Relaxed surfaces of LaFe3B4O12 (R32)

Miller indices refer to the conventional cell with roughly a = 9.6 Å, c = 7.6 Å. A slab's termination, or an adsorbate's site, needn't be the most stable one. Unless it was free, the lattice is the bulk crystal's, which may come from another functional.

A (10-11) slab (16 B, 12 Fe, 4 La and 48 O atoms), relaxed in r2SCAN+U with the first 38 atoms held:
80
Lattice="7.5664 0 0 0 9.6427 0 0 0 26.144" pbc="T T F"
O 3.861 2.84 9.684
O 0.078 7.662 9.684
B 7.43 2.149 9.882
B 3.647 6.971 9.882
O 7.512 0.793 10.027
O 3.729 5.614 10.027
La 5.205 0 10.188
Fe 5.205 4.333 10.188
La 1.422 4.821 10.188
Fe 1.422 9.154 10.188
O 2.898 0.793 10.349
O 6.681 5.614 10.349
B 2.98 2.149 10.495
B 6.764 6.971 10.495
O 6.549 2.84 10.692
O 2.766 7.662 10.692
O 2.24 2.86 11.398
O 6.023 7.682 11.398
O 4.907 4.129 12.204
O 1.123 8.951 12.204
O 5.013 1.168 12.327
O 1.23 5.99 12.327
Fe 6.228 2.655 12.729
Fe 2.444 7.476 12.729
B 0.241 0 13.016
B 4.025 0.523 13.016
O 0.241 1.384 13.016
O 0.241 3.962 13.016
B 4.025 4.821 13.016
B 0.241 5.344 13.016
O 4.025 6.205 13.016
O 4.025 8.783 13.016
Fe 1.822 2.655 13.303
Fe 5.605 7.476 13.303
O 3.036 1.168 13.705
O 6.819 5.99 13.705
O 3.143 4.129 13.828
O 6.926 8.951 13.828
O 7.462 1.201 6.678
O 7.366 4.099 6.695
O 3.682 6.02 6.677
O 3.585 8.919 6.696
Fe 0.945 2.67 7.141
Fe 4.73 7.49 7.144
B 6.454 0.518 7.248
B 2.673 5.339 7.247
O 2.65 1.392 7.316
O 2.656 3.933 7.267
O 6.435 6.214 7.32
O 6.438 8.755 7.263
B 6.431 4.807 7.355
B 2.649 9.628 7.354
Fe 4.134 2.635 7.76
Fe 0.354 7.456 7.759
O 5.42 1.171 7.946
O 1.639 5.993 7.944
O 5.465 4.142 8.153
O 1.682 8.963 8.151
O 0.67 2.854 9.043
O 4.455 7.674 9.045
O 5.778 2.895 14.636
O 1.995 7.718 14.637
O 1.494 2.82 15.33
O 5.275 7.643 15.33
B 5.046 2.177 15.572
B 1.263 6.998 15.572
Fe 2.937 4.319 15.715
Fe 6.716 9.14 15.716
O 5.235 0.812 15.788
O 1.456 5.633 15.787
La 2.881 0.057 15.899
La 6.669 4.881 15.902
O 0.521 0.82 16.175
B 0.545 2.225 16.183
O 4.308 5.641 16.177
B 4.328 7.046 16.183
O 4.031 2.789 16.265
O 0.246 7.607 16.264
O 7.353 3.004 16.967
O 3.569 7.826 16.966

A (10-11) slab (16 B, 12 Fe, 4 La and 48 O atoms), relaxed in r2SCAN+U with the first 24 atoms held:
80
Lattice="7.5664 0 0 0 9.6427 0 0 0 26.144" pbc="T T F"
O 7.462 1.201 6.678
O 7.366 4.099 6.695
O 3.682 6.02 6.677
O 3.585 8.919 6.696
Fe 0.945 2.67 7.141
Fe 4.73 7.49 7.144
B 6.454 0.518 7.248
B 2.673 5.339 7.247
O 2.65 1.392 7.316
O 2.656 3.933 7.267
O 6.435 6.214 7.32
O 6.438 8.755 7.263
B 6.431 4.807 7.355
B 2.649 9.628 7.354
Fe 4.134 2.635 7.76
Fe 0.354 7.456 7.759
O 5.42 1.171 7.946
O 1.639 5.993 7.944
O 5.465 4.142 8.153
O 1.682 8.963 8.151
O 0.67 2.854 9.043
O 4.455 7.674 9.045
O 3.861 2.84 9.684
O 0.078 7.662 9.684
B 7.457 2.137 9.908
B 3.674 6.958 9.909
O 7.555 0.779 10.043
O 3.772 5.6 10.045
La 5.265 0.035 10.146
Fe 5.258 4.33 10.134
La 1.481 4.856 10.145
Fe 1.475 9.151 10.133
O 2.929 0.781 10.333
O 6.713 5.602 10.334
B 2.983 2.135 10.501
B 6.766 6.956 10.501
O 6.512 2.791 10.667
O 2.728 7.613 10.667
O 2.255 2.846 11.399
O 6.039 7.667 11.4
O 4.927 4.143 12.156
O 1.144 8.965 12.155
O 5.005 1.177 12.328
O 1.222 5.998 12.328
Fe 6.189 2.68 12.754
Fe 2.406 7.501 12.754
B 0.256 0.013 12.938
O 0.235 3.945 12.943
B 4.039 4.834 12.938
O 4.019 8.767 12.942
B 4.013 0.502 12.988
O 0.231 1.388 12.987
B 0.23 5.324 12.988
O 4.015 6.209 12.987
Fe 1.786 2.609 13.29
Fe 5.569 7.431 13.29
O 3.024 1.13 13.699
O 3.133 4.134 13.726
O 6.807 5.951 13.7
O 6.917 8.955 13.726
O 5.774 2.929 14.641
O 1.99 7.75 14.64
O 1.471 2.85 15.287
O 5.253 7.674 15.287
B 5.037 2.188 15.554
Fe 2.944 4.332 15.617
B 1.254 7.009 15.553
Fe 6.726 9.153 15.617
O 5.251 0.826 15.757
O 1.468 5.647 15.758
La 2.91 0.081 15.912
La 6.693 4.903 15.912
O 0.533 0.824 16.115
B 0.542 2.23 16.147
O 4.317 5.647 16.114
B 4.326 7.052 16.147
O 3.99 2.769 16.223
O 0.206 7.589 16.221
O 7.357 2.996 16.949
O 3.574 7.818 16.95

A (10-11) slab with H2O added as an adsorbate (16 B, 12 Fe, 2 H, 4 La and 49 O atoms), relaxed in r2SCAN+U with the first 20 atoms held:
83
Lattice="7.5664 0 0 0 9.6427 0 0 0 26.144" pbc="T T F"
O 7.353 3.004 6.677
O 3.569 7.826 6.678
O 4.031 2.789 7.379
O 0.246 7.607 7.38
O 0.521 0.82 7.469
B 0.545 2.225 7.461
O 4.308 5.641 7.467
B 4.328 7.046 7.461
La 2.881 0.057 7.745
La 6.669 4.881 7.742
O 5.235 0.812 7.856
Fe 2.937 4.319 7.929
O 1.456 5.633 7.857
Fe 6.716 9.14 7.928
B 5.046 2.177 8.072
B 1.263 6.998 8.072
O 1.494 2.82 8.314
O 5.275 7.643 8.314
O 5.778 2.895 9.008
O 1.995 7.718 9.007
O 3.144 4.138 9.846
O 6.93 8.961 9.846
O 3.034 1.143 9.932
O 6.836 5.97 9.938
Fe 1.805 2.631 10.329
Fe 5.589 7.445 10.317
B 4.025 0.5 10.623
O 0.254 1.383 10.628
O 0.247 3.942 10.638
B 0.254 5.321 10.637
O 4.035 6.205 10.618
O 4.025 8.764 10.636
B 0.261 0.006 10.655
B 4.043 4.827 10.652
Fe 6.207 2.664 10.871
Fe 2.424 7.481 10.875
O 5.017 1.159 11.297
O 1.251 5.972 11.317
O 4.919 4.128 11.445
O 1.136 8.947 11.451
O 2.273 2.888 12.231
O 6.041 7.694 12.215
O 6.526 2.785 12.922
O 2.767 7.645 12.942
B 2.988 2.157 13.129
B 6.768 6.953 13.089
O 6.703 5.599 13.239
O 2.897 0.796 13.274
La 5.225 0.057 13.476
Fe 5.243 4.312 13.455
La 1.471 4.869 13.522
Fe 1.463 9.152 13.46
O 7.531 0.755 13.563
O 3.755 5.596 13.556
B 7.456 2.115 13.677
B 3.693 6.953 13.687
O 0.109 7.624 13.909
O 3.892 2.808 13.954
O 0.681 2.82 14.54
O 4.495 7.645 14.554
O 5.533 4.165 15.4
O 1.662 8.982 15.484
O 5.435 1.151 15.699
O 1.696 6.083 15.741
Fe 0.354 7.485 15.84
Fe 4.166 2.627 15.957
B 6.472 4.814 16.215
O 2.648 1.377 16.334
O 2.598 3.954 16.263
O 6.464 6.214 16.29
B 2.643 9.618 16.274
B 6.457 0.508 16.403
Fe 0.957 2.637 16.427
B 2.688 5.346 16.39
Fe 4.739 7.464 16.446
O 6.444 8.744 16.386
O 7.352 4.077 16.94
O 3.578 8.868 16.901
O 7.455 1.204 16.982
O 3.756 5.91 17.007
O 4.76 3.255 17.871
H 5.737 3.294 17.897
H 4.459 4.188 17.866

A (10-11) slab with H2O added as an adsorbate (16 B, 12 Fe, 2 H, 4 La and 49 O atoms), relaxed in r2SCAN+U with the first 24 atoms held:
83
Lattice="7.5664 0 0 0 9.6427 0 0 0 26.144" pbc="T T F"
O 7.462 1.201 6.678
O 7.366 4.099 6.695
O 3.682 6.02 6.677
O 3.585 8.919 6.696
Fe 0.945 2.67 7.141
Fe 4.73 7.49 7.144
B 6.454 0.518 7.248
B 2.673 5.339 7.247
O 2.65 1.392 7.316
O 2.656 3.933 7.267
O 6.435 6.214 7.32
O 6.438 8.755 7.263
B 6.431 4.807 7.355
B 2.649 9.628 7.354
Fe 4.134 2.635 7.76
Fe 0.354 7.456 7.759
O 5.42 1.171 7.946
O 1.639 5.993 7.944
O 5.465 4.142 8.153
O 1.682 8.963 8.151
O 0.67 2.854 9.043
O 4.455 7.674 9.045
O 3.861 2.84 9.684
O 0.078 7.662 9.684
B 7.454 2.134 9.903
B 3.677 6.958 9.91
O 7.558 0.777 10.041
O 3.767 5.6 10.044
La 5.266 0.04 10.148
Fe 5.256 4.329 10.132
La 1.476 4.855 10.15
Fe 1.478 9.15 10.132
O 2.93 0.78 10.328
O 6.708 5.605 10.336
B 2.982 2.134 10.498
B 6.765 6.959 10.503
O 6.498 2.78 10.656
O 2.74 7.62 10.675
O 2.253 2.843 11.394
O 6.042 7.672 11.405
O 4.92 4.141 12.154
O 1.159 8.97 12.156
O 4.992 1.175 12.332
O 1.223 6.004 12.332
Fe 6.18 2.682 12.749
Fe 2.42 7.496 12.749
B 0.266 0.018 12.93
O 0.223 3.949 12.905
B 4.035 4.838 12.934
B 4.008 0.506 13.009
O 0.229 1.391 12.975
B 0.229 5.326 12.99
O 4.028 6.214 12.982
O 4.026 8.769 12.996
Fe 1.776 2.618 13.281
Fe 5.59 7.417 13.298
O 3.014 1.14 13.714
O 3.111 4.151 13.712
O 6.821 5.951 13.721
O 6.931 8.956 13.721
O 5.751 2.904 14.632
O 2.03 7.724 14.643
O 1.411 2.934 15.267
O 5.333 7.648 15.314
B 5.001 2.179 15.541
Fe 2.906 4.349 15.605
B 1.287 7.044 15.595
Fe 6.733 9.201 15.596
O 5.231 0.819 15.766
O 1.428 5.688 15.826
La 2.898 0.043 15.913
La 6.666 4.848 15.965
O 0.559 0.853 16.052
B 0.535 2.249 16.133
O 4.282 5.642 16.051
B 4.369 7.038 16.141
O 3.95 2.761 16.201
O 0.353 7.77 16.308
O 7.341 2.944 16.983
O 3.656 7.808 16.98
H 7.129 7.035 17.651
O 6.569 6.335 18.075
H 5.775 6.765 18.415

A (10-11) slab with H2O added as an adsorbate (16 B, 12 Fe, 2 H, 4 La and 49 O atoms), relaxed in r2SCAN+U with the first 24 atoms held:
83
Lattice="7.5664 0 0 0 9.6427 0 0 0 26.144" pbc="T T F"
O 7.462 1.201 6.678
O 7.366 4.099 6.695
O 3.682 6.02 6.677
O 3.585 8.919 6.696
Fe 0.945 2.67 7.141
Fe 4.73 7.49 7.144
B 6.454 0.518 7.248
B 2.673 5.339 7.247
O 2.65 1.392 7.316
O 2.656 3.933 7.267
O 6.435 6.214 7.32
O 6.438 8.755 7.263
B 6.431 4.807 7.355
B 2.649 9.628 7.354
Fe 4.134 2.635 7.76
Fe 0.354 7.456 7.759
O 5.42 1.171 7.946
O 1.639 5.993 7.944
O 5.465 4.142 8.153
O 1.682 8.963 8.151
O 0.67 2.854 9.043
O 4.455 7.674 9.045
O 3.861 2.84 9.684
O 0.078 7.662 9.684
B 7.458 2.137 9.909
B 3.678 6.957 9.91
O 7.552 0.78 10.04
O 3.779 5.6 10.048
La 5.262 0.034 10.141
Fe 5.256 4.327 10.15
La 1.488 4.857 10.134
Fe 1.474 9.151 10.135
O 2.927 0.784 10.339
O 6.715 5.598 10.335
B 2.983 2.139 10.505
B 6.763 6.953 10.495
O 6.518 2.795 10.674
O 2.728 7.611 10.664
O 2.26 2.854 11.404
O 6.024 7.663 11.384
O 1.135 8.954 12.143
O 4.915 4.126 12.185
O 5.014 1.166 12.331
O 1.234 5.982 12.316
Fe 2.403 7.493 12.749
Fe 6.205 2.665 12.75
B 0.255 0.008 12.932
O 4.023 8.755 12.931
B 4.02 0.491 12.985
O 0.246 1.381 12.988
O 0.24 3.941 12.973
B 4.02 4.808 12.983
B 0.239 5.319 12.975
O 3.998 6.19 13.01
Fe 1.812 2.628 13.301
Fe 5.547 7.431 13.27
O 6.795 5.959 13.647
O 3.025 1.113 13.69
O 6.911 8.947 13.715
O 3.14 4.111 13.793
O 1.964 7.8 14.616
O 5.837 2.883 14.663
O 1.483 2.787 15.297
O 5.275 7.606 15.29
B 5.049 2.138 15.529
B 1.223 7.032 15.503
O 1.394 5.666 15.637
Fe 6.707 9.135 15.606
O 5.229 0.769 15.717
Fe 2.897 4.298 15.762
La 6.622 4.943 15.817
La 2.852 0.136 15.906
B 4.306 7.053 16.15
O 0.454 0.846 16.17
B 0.533 2.241 16.169
O 4.014 2.712 16.195
O 4.277 5.647 16.17
O 0.213 7.617 16.231
O 3.553 7.85 16.919
O 7.459 3.089 17.01
H 1.285 3.811 17.726
O 2.22 4.143 17.815
H 2.174 5.043 18.158

A (10-11) slab with H2O added as an adsorbate (16 B, 12 Fe, 2 H, 4 La and 49 O atoms), relaxed in r2SCAN+U with the first 20 atoms held:
83
Lattice="7.5664 0 0 0 9.6427 0 0 0 26.144" pbc="T T F"
O 7.353 3.004 6.677
O 3.569 7.826 6.678
O 4.031 2.789 7.379
O 0.246 7.607 7.38
O 0.521 0.82 7.469
B 0.545 2.225 7.461
O 4.308 5.641 7.467
B 4.328 7.046 7.461
La 2.881 0.057 7.745
La 6.669 4.881 7.742
O 5.235 0.812 7.856
Fe 2.937 4.319 7.929
O 1.456 5.633 7.857
Fe 6.716 9.14 7.928
B 5.046 2.177 8.072
B 1.263 6.998 8.072
O 1.494 2.82 8.314
O 5.275 7.643 8.314
O 5.778 2.895 9.008
O 1.995 7.718 9.007
O 6.938 8.949 9.848
O 3.05 1.136 9.936
O 3.151 4.13 9.85
O 6.801 5.941 9.923
Fe 1.81 2.614 10.324
Fe 5.592 7.444 10.334
B 4.035 0.495 10.64
O 0.247 1.378 10.619
B 0.236 5.315 10.613
O 4.036 6.198 10.628
B 0.265 -0.001 10.66
O 0.246 3.936 10.654
B 4.049 4.824 10.652
O 4.03 8.759 10.657
Fe 6.216 2.652 10.868
Fe 2.419 7.5 10.873
O 5.031 1.155 11.309
O 1.235 5.99 11.253
O 4.924 4.118 11.45
O 1.14 8.957 11.464
O 2.252 2.825 12.224
O 6.062 7.692 12.22
O 2.705 7.553 12.934
O 6.536 2.797 12.962
B 2.984 2.11 13.118
B 6.797 6.987 13.134
O 2.945 0.758 13.301
O 6.715 5.614 13.258
Fe 5.282 4.34 13.434
La 1.499 4.922 13.424
La 5.324 0.055 13.492
Fe 1.469 9.101 13.521
O 0.041 0.812 13.63
O 3.829 5.599 13.589
B 7.49 2.165 13.726
B 3.693 6.956 13.682
O 3.861 2.837 13.931
O 0.105 7.655 13.955
O 4.449 7.724 14.516
O 0.682 2.914 14.595
O 5.524 4.076 15.504
O 1.743 8.951 15.507
O 1.686 5.888 15.606
O 5.428 1.219 15.718
Fe 4.151 2.641 15.84
Fe 0.479 7.47 16.125
B 6.353 4.889 16.235
O 6.358 6.243 16.173
O 2.677 1.376 16.328
O 6.46 8.817 16.327
B 2.705 9.6 16.289
B 6.462 0.554 16.389
Fe 1.089 2.57 16.418
B 2.708 5.314 16.359
Fe 4.758 7.498 16.404
O 2.674 3.893 16.466
O 3.734 6.002 16.874
O 3.669 8.939 16.939
O 7.459 1.289 16.958
O 7.331 4.264 17.062
H 0.224 4.978 17.542
O 0.876 7.074 17.889
H 0.537 7.64 18.588

A (10-11) slab with H2O added as an adsorbate (16 B, 12 Fe, 2 H, 4 La and 49 O atoms), relaxed in r2SCAN+U with the first 20 atoms held:
83
Lattice="7.5664 0 0 0 9.6427 0 0 0 26.144" pbc="T T F"
O 7.353 3.004 6.677
O 3.569 7.826 6.678
O 4.031 2.789 7.379
O 0.246 7.607 7.38
O 0.521 0.82 7.469
B 0.545 2.225 7.461
O 4.308 5.641 7.467
B 4.328 7.046 7.461
La 2.881 0.057 7.745
La 6.669 4.881 7.742
O 5.235 0.812 7.856
Fe 2.937 4.319 7.929
O 1.456 5.633 7.857
Fe 6.716 9.14 7.928
B 5.046 2.177 8.072
B 1.263 6.998 8.072
O 1.494 2.82 8.314
O 5.275 7.643 8.314
O 5.778 2.895 9.008
O 1.995 7.718 9.007
O 3.146 4.136 9.846
O 6.933 8.96 9.845
O 3.037 1.142 9.932
O 6.835 5.966 9.935
Fe 1.807 2.629 10.33
Fe 5.59 7.444 10.316
B 4.026 0.498 10.626
O 0.254 1.382 10.626
O 0.246 3.94 10.646
B 0.252 5.319 10.637
O 4.036 6.203 10.618
O 4.025 8.762 10.638
B 0.263 0.005 10.654
B 4.044 4.825 10.653
Fe 6.207 2.663 10.872
Fe 2.425 7.481 10.874
O 5.021 1.156 11.297
O 1.249 5.973 11.312
O 4.92 4.126 11.446
O 1.139 8.947 11.45
O 2.272 2.884 12.231
O 6.044 7.694 12.21
O 6.52 2.781 12.932
O 2.756 7.635 12.945
B 2.987 2.157 13.133
B 6.765 6.955 13.09
O 6.702 5.6 13.239
O 2.904 0.795 13.275
La 5.239 0.06 13.479
Fe 5.246 4.312 13.464
La 1.475 4.875 13.511
Fe 1.472 9.151 13.462
O 7.546 0.762 13.568
O 3.759 5.596 13.556
B 7.459 2.12 13.685
B 3.693 6.952 13.687
O 0.103 7.63 13.91
O 3.882 2.816 13.962
O 0.68 2.835 14.546
O 4.498 7.649 14.546
O 5.52 4.17 15.413
O 1.669 8.973 15.485
O 5.447 1.154 15.689
O 1.68 6.055 15.738
Fe 0.357 7.48 15.84
Fe 4.166 2.62 15.96
B 6.461 4.817 16.228
O 2.644 1.38 16.326
O 2.61 3.949 16.319
O 6.467 6.214 16.293
B 2.647 9.621 16.272
B 6.466 0.509 16.401
Fe 0.961 2.643 16.433
B 2.686 5.346 16.403
Fe 4.741 7.471 16.443
O 6.453 8.747 16.383
O 3.591 8.887 16.897
O 7.462 1.207 16.982
O 7.329 4.067 16.958
O 3.744 5.948 16.996
H 5.828 3.218 17.817
O 4.854 3.098 17.886
H 4.499 3.991 18.04

A (10-11) slab with NH3 added as an adsorbate (16 B, 12 Fe, 3 H, 4 La, 1 N and 48 O atoms), relaxed in r2SCAN+U with the first 24 atoms held:
84
Lattice="7.5664 0 0 0 9.6427 0 0 0 26.144" pbc="T T F"
O 7.462 1.201 6.678
O 7.366 4.099 6.695
O 3.682 6.02 6.677
O 3.585 8.919 6.696
Fe 0.945 2.67 7.141
Fe 4.73 7.49 7.144
B 6.454 0.518 7.248
B 2.673 5.339 7.247
O 2.65 1.392 7.316
O 2.656 3.933 7.267
O 6.435 6.214 7.32
O 6.438 8.755 7.263
B 6.431 4.807 7.355
B 2.649 9.628 7.354
Fe 4.134 2.635 7.76
Fe 0.354 7.456 7.759
O 5.42 1.171 7.946
O 1.639 5.993 7.944
O 5.465 4.142 8.153
O 1.682 8.963 8.151
O 0.67 2.854 9.043
O 4.455 7.674 9.045
O 3.861 2.84 9.684
O 0.078 7.662 9.684
B 7.463 2.139 9.913
B 3.678 6.953 9.907
O 7.548 0.781 10.042
O 3.779 5.598 10.045
La 5.256 0.032 10.137
La 1.486 4.857 10.127
Fe 1.472 9.155 10.134
Fe 5.258 4.327 10.151
O 2.918 0.791 10.345
O 6.712 5.602 10.335
B 2.98 2.146 10.513
B 6.761 6.958 10.498
O 6.535 2.806 10.685
O 2.726 7.607 10.658
O 2.262 2.865 11.416
O 6.023 7.67 11.387
O 1.147 8.953 12.144
O 4.94 4.13 12.187
O 5.006 1.168 12.312
O 1.23 5.97 12.303
Fe 6.209 2.65 12.747
Fe 2.411 7.479 12.727
B 0.27 0.014 12.929
O 4.01 8.762 12.927
B 4.013 0.499 12.977
O 0.263 1.388 12.976
B 4.037 4.805 12.981
B 0.232 5.336 12.987
O 3.999 6.189 12.994
O 0.223 3.957 13.051
Fe 1.827 2.623 13.331
Fe 5.551 7.429 13.283
O 3.048 1.121 13.72
O 6.81 5.998 13.666
O 6.92 8.963 13.713
O 3.168 4.098 13.792
O 1.966 7.76 14.611
O 5.83 2.796 14.661
O 1.454 2.852 15.309
O 5.184 7.714 15.261
B 1.24 6.976 15.499
B 5.092 2.072 15.582
O 1.484 5.628 15.644
Fe 6.815 9.108 15.607
O 5.345 0.731 15.836
Fe 2.998 4.262 15.767
La 6.821 4.719 15.779
La 3.039 9.556 15.88
O 0.66 0.744 16.124
O 4.497 5.552 16.059
B 4.39 6.945 16.137
B 0.628 2.143 16.202
O 4.034 2.628 16.233
O 0.199 7.522 16.211
O 3.578 7.602 16.988
O 7.47 2.877 17.069
N 2.505 4.358 17.88
H 1.592 3.935 18.042
H 2.489 5.343 18.127
H 3.193 3.883 18.451

A (10-11) slab with NH3 added as an adsorbate (16 B, 12 Fe, 3 H, 4 La, 1 N and 48 O atoms), relaxed in r2SCAN+U with the first 24 atoms held:
84
Lattice="7.5664 0 0 0 9.6427 0 0 0 26.144" pbc="T T F"
O 7.462 1.201 6.678
O 7.366 4.099 6.695
O 3.682 6.02 6.677
O 3.585 8.919 6.696
Fe 0.945 2.67 7.141
Fe 4.73 7.49 7.144
B 6.454 0.518 7.248
B 2.673 5.339 7.247
O 2.65 1.392 7.316
O 2.656 3.933 7.267
O 6.435 6.214 7.32
O 6.438 8.755 7.263
B 6.431 4.807 7.355
B 2.649 9.628 7.354
Fe 4.134 2.635 7.76
Fe 0.354 7.456 7.759
O 5.42 1.171 7.946
O 1.639 5.993 7.944
O 5.465 4.142 8.153
O 1.682 8.963 8.151
O 0.67 2.854 9.043
O 4.455 7.674 9.045
O 3.861 2.84 9.684
O 0.078 7.662 9.684
B 7.458 2.135 9.907
B 3.677 6.955 9.909
O 7.559 0.778 10.043
O 3.773 5.598 10.044
La 5.267 0.037 10.144
Fe 5.261 4.326 10.134
La 1.48 4.856 10.145
Fe 1.478 9.149 10.133
O 2.93 0.78 10.332
O 6.711 5.603 10.335
B 2.982 2.135 10.5
B 6.765 6.958 10.502
O 6.509 2.786 10.665
O 2.732 7.611 10.669
O 2.252 2.845 11.397
O 6.039 7.67 11.401
O 4.93 4.138 12.158
O 1.154 8.963 12.158
O 5.003 1.172 12.327
O 1.222 5.995 12.331
Fe 2.413 7.491 12.748
Fe 6.187 2.677 12.76
B 0.262 0.012 12.935
O 0.225 3.948 12.942
B 4.04 4.832 12.934
B 4.013 0.504 12.993
O 0.233 1.386 12.98
B 0.227 5.327 12.997
O 4.021 6.207 12.978
O 4.017 8.768 12.969
Fe 1.78 2.61 13.288
Fe 5.578 7.418 13.292
O 3.027 1.138 13.707
O 3.125 4.136 13.716
O 6.818 5.964 13.717
O 6.924 8.954 13.725
O 5.77 2.892 14.649
O 2.02 7.714 14.649
O 1.444 2.884 15.279
O 5.256 7.684 15.29
B 5.029 2.166 15.564
Fe 2.937 4.322 15.606
B 1.269 7.004 15.576
Fe 6.748 9.16 15.609
O 5.261 0.81 15.794
O 1.464 5.649 15.807
La 2.943 0.018 15.889
La 6.701 4.844 15.955
O 0.583 0.81 16.087
O 4.31 5.63 16.055
B 4.347 7.027 16.141
B 0.567 2.212 16.156
O 3.979 2.749 16.227
O 0.264 7.647 16.257
O 7.389 2.929 17.005
O 3.63 7.77 17.004
H 7.072 6.796 18.248
N 6.447 6.005 18.384
H 5.522 6.37 18.594
H 6.767 5.474 19.184

A (10-11) slab with NH3 added as an adsorbate (16 B, 12 Fe, 3 H, 4 La, 1 N and 48 O atoms), relaxed in r2SCAN+U with the first 20 atoms held:
84
Lattice="7.5664 0 0 0 9.6427 0 0 0 26.144" pbc="T T F"
O 7.353 3.004 6.677
O 3.569 7.826 6.678
O 4.031 2.789 7.379
O 0.246 7.607 7.38
O 0.521 0.82 7.469
B 0.545 2.225 7.461
O 4.308 5.641 7.467
B 4.328 7.046 7.461
La 2.881 0.057 7.745
La 6.669 4.881 7.742
O 5.235 0.812 7.856
Fe 2.937 4.319 7.929
O 1.456 5.633 7.857
Fe 6.716 9.14 7.928
B 5.046 2.177 8.072
B 1.263 6.998 8.072
O 1.494 2.82 8.314
O 5.275 7.643 8.314
O 5.778 2.895 9.008
O 1.995 7.718 9.007
O 3.152 4.135 9.847
O 6.93 8.959 9.843
O 3.043 1.145 9.933
O 6.832 5.969 9.933
Fe 1.8 2.626 10.313
Fe 5.583 7.445 10.312
B 4.03 0.501 10.632
O 0.247 1.384 10.619
O 0.241 3.941 10.627
B 0.25 5.32 10.633
O 4.03 6.206 10.62
O 4.024 8.765 10.645
B 0.259 0.007 10.651
B 4.046 4.828 10.655
Fe 6.213 2.669 10.877
Fe 2.415 7.48 10.88
O 5.027 1.162 11.302
O 1.243 5.967 11.316
O 4.928 4.136 11.451
O 1.132 8.954 11.451
O 2.243 2.864 12.21
O 6.04 7.692 12.201
O 2.721 7.618 12.944
O 6.552 2.82 12.961
B 2.987 2.14 13.08
B 6.768 6.979 13.093
O 2.936 0.785 13.251
O 6.719 5.625 13.27
La 5.295 0.075 13.482
Fe 5.274 4.347 13.464
La 1.486 4.855 13.532
Fe 1.481 9.17 13.467
O 0.014 0.804 13.587
O 3.778 5.612 13.57
B 7.492 2.164 13.737
B 3.68 6.969 13.684
O 3.895 2.83 13.878
O 0.076 7.687 13.912
O 4.47 7.697 14.531
O 0.698 2.865 14.612
O 5.469 4.18 15.472
O 1.693 8.994 15.488
O 5.44 1.226 15.692
O 1.664 6.079 15.714
Fe 4.125 2.672 15.799
Fe 0.346 7.505 15.829
B 2.674 0.015 16.26
O 2.684 1.417 16.281
O 2.697 4.012 16.252
B 6.421 4.853 16.269
O 6.429 6.261 16.289
O 6.431 8.791 16.325
B 6.451 0.554 16.393
B 2.71 5.407 16.365
Fe 4.738 7.523 16.427
Fe 0.942 2.7 16.589
O 3.604 8.95 16.934
O 7.444 1.204 17.016
O 7.34 4.157 16.961
O 3.708 6.059 16.988
N 1.588 2.75 18.666
H 2.31 3.435 18.85
H 1.917 1.834 18.946
H 0.766 2.988 19.209

A (10-11) slab with NH3 added as an adsorbate (16 B, 12 Fe, 3 H, 4 La, 1 N and 48 O atoms), relaxed in r2SCAN+U with the first 20 atoms held:
84
Lattice="7.5664 0 0 0 9.6427 0 0 0 26.144" pbc="T T F"
O 7.353 3.004 6.677
O 3.569 7.826 6.678
O 4.031 2.789 7.379
O 0.246 7.607 7.38
O 0.521 0.82 7.469
B 0.545 2.225 7.461
O 4.308 5.641 7.467
B 4.328 7.046 7.461
La 2.881 0.057 7.745
La 6.669 4.881 7.742
O 5.235 0.812 7.856
Fe 2.937 4.319 7.929
O 1.456 5.633 7.857
Fe 6.716 9.14 7.928
B 5.046 2.177 8.072
B 1.263 6.998 8.072
O 1.494 2.82 8.314
O 5.275 7.643 8.314
O 5.778 2.895 9.008
O 1.995 7.718 9.007
O 3.15 4.132 9.847
O 6.933 8.957 9.847
O 3.03 1.134 9.928
O 6.834 5.962 9.933
Fe 1.806 2.625 10.328
Fe 5.59 7.439 10.317
B 4.023 0.497 10.622
O 0.252 1.381 10.626
O 0.246 3.939 10.648
B 0.251 5.318 10.637
O 4.032 6.203 10.617
O 4.026 8.761 10.649
B 0.265 0.004 10.655
B 4.046 4.825 10.656
Fe 6.204 2.669 10.873
Fe 2.423 7.482 10.874
O 5.018 1.163 11.283
O 1.246 5.973 11.312
O 4.922 4.132 11.454
O 1.141 8.947 11.452
O 2.274 2.877 12.224
O 6.042 7.671 12.21
O 6.51 2.771 12.935
O 2.748 7.623 12.951
B 2.996 2.157 13.128
B 6.767 6.948 13.101
O 2.917 0.795 13.276
O 6.713 5.594 13.269
La 5.258 0.062 13.454
Fe 5.253 4.309 13.485
La 1.497 4.877 13.504
Fe 1.485 9.153 13.471
O 7.563 0.765 13.563
O 3.781 5.605 13.577
B 7.464 2.121 13.679
B 3.697 6.961 13.697
O 0.092 7.644 13.916
O 3.883 2.826 13.954
O 0.684 2.844 14.533
O 4.49 7.676 14.552
O 5.515 4.156 15.46
O 1.684 8.974 15.494
O 5.454 1.134 15.648
O 1.668 6.059 15.722
Fe 0.352 7.478 15.841
Fe 4.178 2.63 15.966
O 2.637 1.39 16.341
O 2.619 3.963 16.302
B 6.466 4.819 16.257
O 6.452 6.22 16.313
B 2.653 9.629 16.286
B 6.471 0.512 16.381
Fe 0.964 2.66 16.416
B 2.682 5.359 16.39
Fe 4.738 7.483 16.444
O 6.466 8.751 16.398
O 7.384 4.099 16.946
O 3.602 8.917 16.932
O 7.44 1.232 16.985
O 3.719 5.989 16.984
N 4.854 2.852 17.969
H 5.874 2.886 17.955
H 4.506 3.73 18.34
H 4.549 2.09 18.563
